Relaxed structures: amorphous SiO2/HfO2 with an oxide layer of 75% Te and 25% Al

Each slab has the added oxide between SiO2 below and HfO2 above. Learned potentials melted, quenched and relaxed it. DFT then relaxed only its middle, for up to 12 steps.

A slab (Al2Hf24O111Si24Te6), relaxed in r2SCAN:
167
Lattice="10.5 0 0 0 10.5 0 0 0 30" pbc="T T F"
O 3.967 4.629 5.297
O 3.258 1.998 5.532
O 1.226 3.705 5.588
O 4.621 7.228 5.63
Si 2.859 3.557 5.892
O 6.643 5.344 5.96
Si 5.016 5.669 6.044
O 9.304 4.615 6.34
O 6.356 9.007 6.294
O 3.869 9.921 6.349
O 9.648 1.973 6.36
O 8.404 7.239 6.398
O 8.76 9.915 6.521
Si 10.417 3.417 6.571
Si 4.815 8.59 6.564
Si 8.084 5.656 6.725
Si 3.644 0.997 6.779
Si 7.81 8.662 6.926
Si 8.967 0.831 7.309
O 5.014 1.647 7.367
O 2.965 3.715 7.503
O 4.716 5.544 7.622
O 2.458 1.23 7.921
O 7.546 1.38 7.867
O 0.539 3.223 8.089
O 4.599 8.04 8.093
O 2.336 6.853 8.277
O 8.011 5.58 8.353
Si 6.07 1.26 8.514
Si 2.073 2.758 8.456
Si 3.93 6.607 8.519
O 9.85 0.458 8.603
O 7.625 8.585 8.559
O 5.637 10.237 8.883
O 10.43 6.488 9.077
O 0.984 8.976 9.169
Si 1.223 7.381 9.338
Si 6.254 8.86 9.409
Si 8.99 5.913 9.669
Si 0.161 10.217 9.768
O 6.009 2.162 9.855
O 2.288 2.95 9.995
O 4.061 6.135 10.043
O 1.453 0.422 10.527
O 9.405 4.638 10.583
O 8.232 6.944 10.679
O 5.699 8.353 10.723
O 1.832 7.248 10.841
O 9.53 9.772 10.797
O 4.157 0.813 10.906
Te 2.997 9.892 11.143
Si 5.199 2.026 11.268
Si 3.076 6.269 11.364
Si 2.641 3.331 11.536
O 4.261 3.268 11.631
O 2.317 4.89 11.683
O 8.383 2.864 12.077
Si 9.171 4.283 12.179
Si 8.065 7.068 12.331
Si 9.366 9.807 12.425
O 6.085 1.734 12.55
O 1.925 2.246 12.504
O 3.826 7.014 12.541
O 8.09 0.222 12.768
O 8.389 5.556 12.834
O 9.114 8.247 12.799
O 0.152 0.145 12.905
O 2.692 10.27 12.941
Si 7.652 1.763 13.037
O 6.655 7.476 12.986
O 10.495 4.109 13.08
Si 1.507 0.9 13.36
Te 5.143 7.018 14.121
O 5.468 5.267 14.306
O 2.382 4.804 14.414
O 7.922 2.232 14.557
O 1.461 1.203 14.899
Te 0.708 4.42 14.902
O 0.007 6.237 15.015
O 0.457 8.932 15.196
Te 4.189 3.051 15.721
O 4.39 1.166 15.855
O 6.63 7.368 15.977
Si 0.371 7.546 15.968
Al 0.815 10.444 16.074
O 9.621 0.502 16.379
Te 8.033 1.486 16.438
O 2.646 3.184 16.815
Te 7.912 6.279 16.758
O 8.925 3.041 16.899
O 5.636 3.337 16.89
O 1.679 7.339 16.86
O 9.38 7.602 16.885
O 2.222 10.109 17.094
Al 3.7 0.475 17.289
O 4.524 9.844 18.333
O 7.439 6.968 18.529
O 3.868 1.733 18.606
O 0.506 4.393 18.618
Hf 2.107 8.319 18.626
O 0.315 9.613 18.605
O 7.528 1.799 18.695
O 7.492 4.378 18.707
O 4.024 7.296 18.737
O 7.509 9.521 18.724
O 0.539 1.888 18.756
O 4.025 4.356 18.8
Hf 2.234 3.22 18.924
Hf 9.328 3.181 18.976
Hf 5.756 3.273 18.997
O 0.419 7.188 19.004
Hf 5.766 8.477 19.08
Hf 9.271 8.464 19.11
O 2.362 9.87 20.09
Hf 0.559 0.497 20.175
Hf 3.973 5.835 20.22
Hf 4.019 0.515 20.265
Hf 7.525 0.491 20.25
Hf 0.549 5.703 20.278
Hf 7.505 5.691 20.313
O 2.252 4.612 20.465
O 9.269 4.63 20.481
O 5.762 4.651 20.534
O 9.268 9.905 20.542
O 5.721 1.908 20.604
O 5.728 9.835 20.566
O 2.31 1.895 20.669
O 9.226 1.917 20.652
O 2.285 7.142 20.651
O 5.82 7.167 20.655
O 9.04 7.192 20.696
O 0.494 0.769 22.35
O 3.999 0.769 22.355
O 7.496 0.771 22.353
O 0.497 6.019 22.35
O 3.999 6.02 22.353
O 7.492 6.02 22.355
O 0.498 3.294 22.545
O 4 3.296 22.546
O 7.494 3.297 22.547
O 0.497 8.546 22.545
O 3.999 8.546 22.546
O 7.495 8.548 22.544
Hf 2.249 2.181 22.833
Hf 5.747 2.179 22.837
Hf 9.246 2.181 22.834
Hf 2.247 7.432 22.832
Hf 5.747 7.429 22.835
Hf 9.246 7.432 22.834
Hf 0.498 4.766 23.933
Hf 3.999 4.766 23.936
Hf 7.496 4.765 23.939
Hf 0.498 10.019 23.934
Hf 3.999 10.015 23.937
Hf 7.498 10.017 23.937
O 2.243 0.812 24.307
O 5.751 0.81 24.313
O 9.249 0.811 24.309
O 2.244 6.06 24.303
O 5.747 6.059 24.311
O 9.249 6.058 24.304
O 2.25 3.618 24.36
O 5.745 3.616 24.368
O 9.246 3.616 24.36
O 2.25 8.87 24.358
O 5.748 8.867 24.364
O 9.246 8.868 24.36

A slab (Al2Hf24O111Si24Te6), relaxed in r2SCAN:
167
Lattice="10.5 0 0 0 10.5 0 0 0 30" pbc="T T F"
O 2.502 4.258 5.246
O 5.231 5.897 5.468
O 10.445 3.09 5.664
Si 3.899 4.96 5.896
O 7.493 2.953 6.09
O 7.966 6.501 6.125
O 4.702 3.563 6.223
Si 1.437 3.488 6.259
Si 9.06 3.06 6.605
Si 6.396 6.218 6.612
O 0.376 6.528 6.638
O 2.119 2.193 6.923
O 3.147 6.063 6.868
Si 6.14 3.351 6.972
Si 9.309 6.097 7.008
O 9.16 4.525 7.249
O 6.425 4.864 7.549
O 5.918 7.503 7.468
O 9.197 1.808 7.638
O 1.319 4.409 7.619
Si 1.668 5.991 7.558
O 5.834 2.175 8.042
O 5.696 10.062 8.206
O 3.481 0.656 8.288
Si 2.323 1.757 8.476
O 9.209 6.753 8.456
Si 6.169 8.598 8.627
Si 5.029 0.92 8.706
O 7.749 8.847 8.819
O 0.892 1.212 8.997
O 1.892 6.64 9.038
Si 9.854 1.72 9.121
O 3.002 2.826 9.534
Si 8.891 7.923 9.497
O 9.868 3.225 9.703
O 5.466 7.949 9.968
O 10.085 8.902 10.014
O 9.069 0.776 10.148
O 4.976 1.239 10.306
Si 2.091 6.174 10.591
O 3.721 5.944 10.65
Si 3.807 2.241 10.844
O 1.152 4.851 10.815
O 8.399 7.199 10.824
Si 5.085 6.756 11.028
Si 10.325 3.966 11.061
Si 9.729 10.099 11.055
O 6.35 5.699 11.18
O 8.994 4.763 11.568
O 2.683 1.454 11.684
Si 7.886 5.96 11.678
O 1.599 7.211 11.714
O 4.478 3.32 11.821
O 0.494 0.173 11.892
O 0.288 2.798 12.112
O 8.636 9.611 12.148
Si 1.24 1.517 12.404
O 4.812 7.396 12.499
O 7.851 6.463 13.224
Si 4.905 3.573 13.354
O 6.478 3.225 13.573
Te 1.081 7.798 13.647
Te 8.166 0.112 13.759
O 4.512 5.078 13.751
Si 4.366 6.697 13.902
O 1.593 1.567 13.983
O 10.366 6.316 14.16
O 2.731 6.968 14.158
O 4.101 2.559 14.376
O 7.04 9.285 14.37
Si 8.758 6.004 14.479
O 8.585 4.402 14.601
O 9.756 10.211 14.599
Si 2.948 1.471 14.872
O 3.46 10.442 14.914
Si 7.293 3.461 14.987
O 5.206 7.267 15.137
O 1.058 8.474 15.518
O 8.012 2.136 15.593
O 8.185 6.617 15.874
O 6.215 4.062 16.024
Hf 6.772 8.271 16.161
O 2.689 2.125 16.33
Te 3.3 9.004 16.334
Te 0.804 4.431 16.369
O 2.76 4.774 16.416
Hf 10.302 9.64 16.639
O 8.422 9.254 16.715
O 5.165 9.452 16.839
Hf 4.429 3.449 16.881
O 10.331 1.207 17.087
Al 8.923 2.363 17.072
O 0.706 6.127 17.079
O 9.248 4.122 17.314
O 2.188 10.213 17.304
O 5.531 1.693 17.365
O 4.543 5.093 18.042
Hf 8.088 5.793 18.008
O 6.792 7.342 18.016
O 1.142 3.684 18.139
Hf 1.805 1.543 18.221
Hf 2.575 5.901 18.301
O 3.209 7.784 18.318
O 0.104 8.777 18.479
Te 5.312 0.295 18.627
O 8.113 2.009 18.607
O 3.452 2.847 18.602
O 6.911 4.567 19.028
O 7.017 9.978 18.953
Te 9.165 0.573 19.53
O 0.176 1.897 19.597
O 8.743 6.764 19.594
Al 5.248 5.266 19.676
O 0.834 5.922 19.705
O 2.625 0.873 19.913
O 5.583 1.565 20.109
Hf 0.289 3.953 20.115
O 3.476 5.905 20.107
Hf 7.121 8.165 20.102
Hf 0.092 7.818 20.183
Hf 7.218 2.933 20.383
O 5.74 6.771 20.39
Hf 3.763 7.871 20.448
Hf 3.67 2.384 20.541
O 8.924 4.005 20.848
O 1.901 8.618 20.813
O 8.945 9.039 20.828
O 5.322 9.157 20.826
O 2.038 3.668 20.915
O 5.325 3.912 20.873
O 8.391 1.3 21.002
O 0.148 2.65 22.541
O 3.645 2.65 22.542
O 7.147 2.652 22.541
O 0.149 7.901 22.544
O 3.646 7.901 22.545
O 7.15 7.901 22.544
O 0.153 5.178 22.738
O 3.652 5.177 22.738
O 7.153 5.179 22.735
O 0.152 10.426 22.738
O 3.651 10.426 22.738
O 7.152 10.427 22.735
Hf 1.902 4.062 23.028
Hf 5.402 4.063 23.025
Hf 8.902 4.064 23.026
Hf 1.901 9.312 23.029
Hf 5.401 9.314 23.027
Hf 8.901 9.313 23.028
Hf 0.152 1.399 24.126
Hf 3.652 1.399 24.126
Hf 7.152 1.4 24.124
Hf 0.154 6.649 24.128
Hf 3.654 6.647 24.128
Hf 7.153 6.648 24.127
O 1.898 2.692 24.501
O 5.399 2.693 24.497
O 8.899 2.693 24.497
O 1.899 7.942 24.503
O 5.399 7.943 24.499
O 8.901 7.943 24.501
O 1.902 0.251 24.552
O 5.403 0.252 24.551
O 8.902 0.252 24.551
O 1.904 5.5 24.553
O 5.404 5.502 24.552
O 8.903 5.502 24.551

A slab (Al2Hf24O111Si24Te6), relaxed in r2SCAN:
167
Lattice="10.5 0 0 0 10.5 0 0 0 30" pbc="T T F"
O 4.016 4.548 5.481
O 1.372 5.433 5.6
O 9.2 5.596 5.552
O 5.059 8.904 5.561
O 6.581 5.103 5.686
O 3.246 7.139 5.66
O 7.426 7.683 5.726
O 5.934 2.507 5.844
O 7.062 10.428 5.798
O 8.515 2.015 5.947
O 2.529 9.743 5.939
O 0.161 3.307 6.12
Si 2.9 5.617 6.068
Si 7.759 6.128 6.135
Si 5.436 4.038 6.152
Si 3.629 8.592 6.232
Si 6.535 8.962 6.227
O 0.315 0.647 6.25
Si 0.003 4.905 6.274
Si 7.073 1.446 6.378
Si 9.963 1.967 6.65
Si 1.467 10.311 7.023
O 2.956 5.472 7.693
O 7.894 6.068 7.746
O 0.84 8.974 7.742
O 5.168 4.098 7.767
O 10.377 5.223 7.872
O 3.792 8.636 7.868
O 6.391 8.9 7.866
O 7.075 1.338 7.996
O 2.117 0.875 8.097
O 5.305 6.587 8.227
O 9.82 1.981 8.27
Si 4.356 5.309 8.491
O 4.625 1.343 8.576
Si 5.158 8.145 8.609
Si 9.157 5.873 8.725
O 9.723 7.318 9.243
Si 0.06 8.706 9.158
Si 3.141 1.226 9.298
Si 6.099 1.626 9.254
O 9.534 9.969 9.273
Si 9.767 1.031 9.564
O 6.495 3.113 9.8
O 8.746 4.8 9.87
O 2.72 2.648 9.982
O 4.035 5.333 10.071
O 5.197 8.383 10.167
O 0.652 1.177 10.441
O 1.088 8.776 10.405
O 3.041 0.1 10.487
O 6.163 0.632 10.53
O 8.639 1.621 10.516
Si 7.444 4.15 10.612
O 6.509 5.408 10.942
Te 1.193 2.829 11.28
Si 4.968 5.41 11.402
Si 2.12 9.572 11.372
Si 4.803 8.34 11.72
O 3.229 8.541 11.93
O 7.902 3.503 12.027
Si 8.613 2.034 12.096
Si 6.083 0.54 12.159
O 4.497 4.147 12.249
O 4.931 6.8 12.249
O 5.693 9.474 12.468
O 4.929 1.564 12.645
O 10.134 2.222 12.612
O 2.413 2.413 12.644
O 7.554 0.979 12.77
O 1.371 10.016 12.756
Si 3.992 2.821 13.04
Si 1.561 9.695 14.366
O 3.975 3.215 14.559
O 2.015 8.12 14.602
O 2.814 0.133 14.867
Te 3.727 7.309 15.062
O 5.638 0.066 15.188
O 0.192 9.919 15.187
O 10.012 5.245 15.467
O 2.937 5.723 15.624
Te 9.673 3.419 15.754
Al 4.222 4.38 15.819
O 5.467 5.68 15.812
Te 9.502 7.14 15.86
Te 4.196 0.143 16.224
O 3.999 8.567 16.57
O 8.568 8.921 16.602
Te 9.47 0.105 16.749
O 8.119 3.49 16.796
O 0.427 2.964 17.033
O 0.42 7.41 16.999
O 4.528 3.268 17.091
O 8.106 6.579 17.056
Al 6.45 5.964 17.186
O 0.304 10.286 18.047
O 5.942 7.274 18.29
O 8.381 0.017 18.416
O 6.301 4.796 18.504
O 2.709 7.117 18.594
O 5.853 9.762 18.634
O 2.506 1.949 18.709
Hf 7.667 8.546 18.7
O 2.701 9.656 18.703
O 2.544 4.407 18.786
O 9.647 4.79 18.826
Hf 1.051 8.322 18.761
Hf 7.93 3.484 18.869
Hf 4.182 3.108 18.984
Hf 4.279 8.383 18.991
Hf 0.814 3.171 19.119
O 9.544 8.043 19.183
O 6.41 2.198 19.266
O 9.36 2.177 19.297
Hf 9.713 0.331 20.111
Hf 2.541 0.536 20.197
Hf 5.977 0.496 20.226
Hf 2.599 5.789 20.199
Hf 6.058 5.844 20.266
Hf 9.54 6.126 20.267
O 0.911 6.94 20.321
O 7.636 7.083 20.263
O 4.275 1.604 20.424
O 0.833 1.622 20.506
O 4.387 6.97 20.458
O 4.417 4.423 20.616
O 0.84 9.611 20.589
O 7.807 9.87 20.647
O 0.881 4.433 20.73
O 7.776 4.49 20.681
O 4.343 9.617 20.695
O 2.586 0.341 22.337
O 6.089 0.34 22.335
O 9.585 0.341 22.34
O 2.587 5.589 22.325
O 6.089 5.59 22.325
O 9.587 5.589 22.324
O 2.587 3.061 22.524
O 6.084 3.062 22.525
O 9.585 3.062 22.526
O 2.587 8.315 22.529
O 6.085 8.314 22.528
O 9.587 8.314 22.53
Hf 0.837 4.176 22.806
Hf 4.336 4.175 22.808
Hf 7.835 4.176 22.807
Hf 0.837 9.429 22.822
Hf 4.337 9.427 22.819
Hf 7.836 9.428 22.82
Hf 2.586 1.592 23.919
Hf 6.086 1.59 23.918
Hf 9.585 1.594 23.92
Hf 2.586 6.837 23.911
Hf 6.085 6.837 23.911
Hf 9.586 6.836 23.911
O 0.837 0.295 24.296
O 4.34 0.293 24.293
O 7.834 0.295 24.296
O 0.836 2.737 24.336
O 4.334 2.735 24.339
O 7.834 2.737 24.337
O 0.836 5.541 24.281
O 4.337 5.541 24.282
O 7.839 5.542 24.281
O 0.836 7.981 24.34
O 4.335 7.981 24.341
O 7.834 7.982 24.34

A slab (Al2Hf24O111Si24Te6), relaxed in r2SCAN:
167
Lattice="10.5 0 0 0 10.5 0 0 0 30" pbc="T T F"
O 6.726 3.791 5.315
O 4.233 2.712 5.385
O 1.91 1.123 5.774
O 9.252 4.657 5.811
Si 5.255 3.833 6
O 4.84 5.424 5.979
O 0.233 6.815 6.128
O 0.331 9.541 6.15
Si 3.357 1.663 6.301
Si 7.985 3.82 6.343
O 4.16 0.255 6.529
O 8.543 8.26 6.603
O 8.288 2.269 6.661
Si 10.364 5.351 6.766
Si 10.164 8.204 6.763
Si 1.011 0.326 6.876
O 1.026 4.237 6.909
O 6.202 9.382 7.003
O 4.175 7.852 7.135
Si 4.406 6.244 7.344
Si 4.647 9.438 7.382
O 10.489 1.35 7.581
O 2.946 2.609 7.582
O 5.408 3.419 7.597
O 7.623 4.59 7.733
O 3.037 5.492 7.735
Si 7.622 9.087 7.656
Si 8.918 1.454 7.899
Si 2.288 4.052 7.91
O 8.337 10.475 7.993
O 1.908 10.267 8.1
O 9.9 5.67 8.299
O 10.433 8.205 8.377
Si 6.268 4.406 8.586
O 5.475 5.844 8.553
O 4.267 9.809 8.923
O 7.386 8.302 9.042
O 8.599 2.178 9.297
Si 10.288 6.881 9.304
O 1.679 4.011 9.445
Si 2.759 10.17 9.444
O 6.588 3.76 10.035
O 1.221 6.439 9.981
O 2.469 1.027 10.301
O 2.365 8.952 10.424
Si 7.692 2.652 10.518
O 9.236 7.209 10.487
Si 2.03 5.144 10.59
Si 7.807 7.989 10.566
O 3.652 4.576 10.703
O 6.911 1.378 11.15
O 6.741 6.985 11.233
O 7.906 9.381 11.41
O 8.731 3.233 11.608
Si 2.032 1.296 11.856
Si 2.754 9.017 11.998
O 0.613 2.061 12.092
O 4.371 9.263 12.111
Si 7.503 0.25 12.185
O 1.841 5.361 12.194
Te 4.399 3.704 12.259
O 3.246 2.2 12.443
O 4.52 6.318 12.505
O 2 10.351 12.595
Si 9.615 2.342 12.659
Si 6.129 6.581 12.691
O 8.849 0.908 12.835
O 2.351 7.706 12.768
Si 2.966 6.165 13.222
O 6.882 5.303 13.302
O 6.348 10.471 13.281
Si 5.303 9.24 13.438
O 6.247 7.92 13.606
O 3.531 4.471 13.712
O 9.611 3.259 14.012
O 6.868 2.976 14.57
O 4.331 9.221 14.742
Te 8.11 4.31 14.773
O 2.835 6.535 14.807
Al 3.071 8.105 15.512
O 1.661 2.068 15.662
Te 10.287 9.298 15.807
Te 1.935 3.921 15.852
O 1.617 8.96 15.949
O 7.256 0.449 16.025
Te 6.706 2.08 16.668
O 8.283 3.405 16.681
O 9.584 7.922 16.81
Te 5.603 9.233 16.764
O 10.218 0.359 16.946
O 3.448 3.832 16.937
O 4.145 7.889 16.915
O 4.594 0.268 17.034
O 0.545 3.698 17.191
Al 0.783 1.817 17.252
O 2.127 1.607 18.419
O 7.446 1.591 18.422
O 8.056 5.781 18.569
Hf 9.35 4.17 18.706
O 0.036 5.821 18.713
O 2.735 5.832 18.72
O 5.408 9.061 18.713
O 7.974 9.172 18.685
O 10.145 2.118 18.767
O 5.276 5.725 18.76
O 4.887 2.288 18.89
Hf 3.964 4.153 18.917
O 2.838 9.198 18.87
Hf 3.789 0.492 19.035
Hf 9.245 7.488 18.978
O 10.492 9.21 18.958
Hf 9.136 0.302 19.096
Hf 3.911 7.438 19.114
O 7.741 3.776 20.023
Hf 6.457 2.153 20.242
O 2.458 3.813 20.227
Hf 6.687 5.631 20.192
Hf 1.204 2.149 20.267
Hf 1.341 5.712 20.254
Hf 1.411 9.202 20.345
Hf 6.682 9.151 20.325
O 7.771 7.405 20.484
O 5.183 0.374 20.637
O 7.747 0.446 20.589
O 2.474 0.533 20.642
O 10.429 3.986 20.589
O 2.487 7.43 20.608
O 10.424 0.477 20.741
O 5.266 3.997 20.715
O 10.457 7.391 20.72
O 5.219 7.475 20.715
O 1.1 2.195 22.383
O 6.35 2.197 22.383
O 1.098 5.685 22.385
O 6.349 5.688 22.385
O 1.096 9.186 22.381
O 6.346 9.191 22.379
O 3.822 2.188 22.583
O 9.071 2.189 22.577
O 3.82 5.685 22.584
O 9.07 5.688 22.581
O 3.818 9.184 22.577
O 9.069 9.189 22.571
Hf 4.931 0.435 22.865
Hf 10.184 0.439 22.863
Hf 4.937 3.937 22.871
Hf 10.187 3.938 22.867
Hf 4.932 7.435 22.867
Hf 10.183 7.438 22.864
Hf 2.348 2.185 23.97
Hf 7.598 2.187 23.967
Hf 2.346 5.683 23.972
Hf 7.598 5.688 23.97
Hf 2.345 9.181 23.968
Hf 7.597 9.188 23.963
O 1.05 0.439 24.337
O 6.301 0.441 24.336
O 1.053 3.938 24.345
O 6.304 3.941 24.346
O 1.049 7.435 24.34
O 6.302 7.442 24.338
O 3.49 0.43 24.39
O 8.742 0.435 24.388
O 3.496 3.933 24.397
O 8.745 3.936 24.39
O 3.491 7.435 24.395
O 8.742 7.441 24.389

A slab (Al2Hf24O111Si24Te6), relaxed in r2SCAN:
167
Lattice="10.5 0 0 0 10.5 0 0 0 30" pbc="T T F"
O 2.177 1.953 5.115
O 4.917 3.121 5.377
O 10.025 1.533 5.533
O 7.594 2.522 5.629
O 1.139 9.95 5.635
O 7.888 10.375 5.762
Si 1.027 1.058 5.893
Si 3.613 2.255 5.888
O 4.228 0.771 6.062
Si 8.544 1.323 6.178
Si 6.32 3.353 6.214
O 6.665 4.953 6.221
O 7.317 7.693 6.159
O 0.892 7.412 6.374
O 9.104 5.886 6.495
O 3.289 8.769 6.513
O 0.946 4.78 6.716
Si 1.653 8.799 6.682
Si 7.544 6.204 6.802
Si 7.343 9.203 6.762
Si 0.102 6.146 7.024
Si 4.272 9.977 7.032
O 3.107 3.1 7.188
O 5.803 9.532 7.154
O 1.308 1.248 7.499
O 6.145 2.661 7.693
Si 2.081 4.221 7.723
O 8.712 1.345 7.822
O 8.376 9.32 8.042
O 3.034 5.487 8.079
O 1.35 9.315 8.224
O 3.615 0.023 8.417
O 7.179 6.339 8.381
Si 2.012 0.276 8.61
O 10.498 6.438 8.603
Si 8.544 0.18 8.946
O 1.251 3.564 8.942
Si 6.242 2.05 9.218
O 7.001 0.595 9.429
Si 3.544 6.381 9.422
O 4.983 5.65 9.694
Si 6.507 6.248 9.849
O 4.756 2.107 9.914
O 4.021 7.955 9.9
O 9.672 0.27 10.026
O 7.186 3.022 10.1
Si 0.553 6.423 10.144
O 1.764 0.564 10.16
O 2.175 6.377 10.253
Si 1.196 3.643 10.541
O 6.457 7.712 10.548
O 0.265 4.95 10.879
O 10.441 7.684 10.855
Si 0.391 0.756 10.993
O 2.757 3.689 10.98
O 7.271 5.363 10.97
O 0.394 2.367 11.205
Si 5.049 8.275 11.164
Si 4.086 2.772 11.258
Si 6.862 3.857 11.439
O 5.276 3.755 11.841
O 5.47 9.744 11.759
Te 9.269 8.803 12.096
O 0.108 10.293 12.258
O 3.614 1.738 12.374
O 4.536 7.447 12.498
O 7.667 3.366 12.733
Te 9.574 3.893 13.236
Si 6.242 10.105 13.19
O 7.844 9.861 13.252
O 10.017 7.885 13.437
O 5.813 1.017 13.866
Al 4.179 1.675 13.991
O 8.794 5.374 14.022
O 0.834 4.717 14.051
Si 4.891 7.358 14.109
O 5.515 9.02 14.255
O 4.097 5.724 14.369
O 6.315 6.608 14.468
O 9.438 2.756 14.835
O 3.947 3.216 14.838
Te 5.763 4.751 14.806
O 3.423 0.355 14.96
Hf 10.23 6.534 15.04
Hf 2.405 4.593 15.238
O 4.01 7.861 15.522
O 1.715 6.575 15.559
O 0.656 0.933 15.79
Te 4.425 9.702 16.027
Si 10.45 2.34 16.052
O 9.995 8.224 16.074
O 1.128 3.391 16.433
O 7.978 10.4 16.376
Te 7.533 1.703 16.58
O 5.713 4.919 16.651
O 9.599 5.584 16.666
O 2.752 9.376 17.022
Al 1.651 0.329 17.085
O 2.894 5.059 17.172
Hf 2.706 7.087 17.248
O 9.309 2.156 17.311
Hf 9.229 9.213 17.475
O 2.635 1.617 17.8
O 6.442 1.395 18.037
O 0.299 10.315 18.176
Hf 2.235 3.532 18.485
O 4.489 7.014 18.482
O 1.244 7.403 18.48
Hf 9.412 5.521 18.582
O 8.654 7.56 18.602
Hf 5.622 5.183 18.733
O 7.603 4.756 18.797
O 0.625 4.544 18.958
O 4.148 3.997 19.162
O 8.254 10.023 19.241
O 4.74 9.8 19.269
Te 3.167 0.368 19.864
Hf 6.485 0.427 19.895
Hf 9.909 0.813 19.854
O 1.019 2.096 19.956
O 8.188 1.864 20.116
O 4.636 1.601 20.189
Hf 4.674 7.852 20.392
Hf 1.253 7.706 20.452
Hf 8.447 8.198 20.524
O 5.986 6.196 20.554
O 9.833 6.492 20.628
O 10.203 9.221 20.638
O 2.836 6.41 20.715
O 6.511 8.899 20.703
O 2.86 8.964 20.718
O 2.831 3.688 21.594
O 6.336 3.685 21.59
O 9.82 3.755 21.6
O 2.791 1.125 21.778
O 6.436 1.125 21.816
O 9.926 1.202 21.846
Hf 8.089 2.744 22.008
Hf 1.062 2.763 22.001
Hf 4.582 2.753 22.011
O 1.076 7.169 22.412
O 4.578 7.168 22.407
O 8.09 7.165 22.411
Hf 2.848 5.635 22.609
Hf 6.353 5.633 22.609
Hf 9.848 5.632 22.611
O 1.097 4.646 23.108
O 4.598 4.649 23.106
O 8.097 4.642 23.116
O 1.081 9.74 23.089
O 4.587 9.741 23.077
O 8.081 9.736 23.092
Hf 2.828 0.341 23.626
Hf 6.329 0.34 23.637
Hf 9.827 0.338 23.636
O 1.087 1.676 23.791
O 4.585 1.676 23.793
O 8.088 1.672 23.809
Hf 1.084 8.072 24.218
Hf 4.585 8.077 24.212
Hf 8.087 8.068 24.219
O 2.837 6.821 24.35
O 6.338 6.823 24.347
O 9.838 6.817 24.356
O 2.84 9.263 24.929
O 6.327 9.261 24.938
O 9.833 9.258 24.937
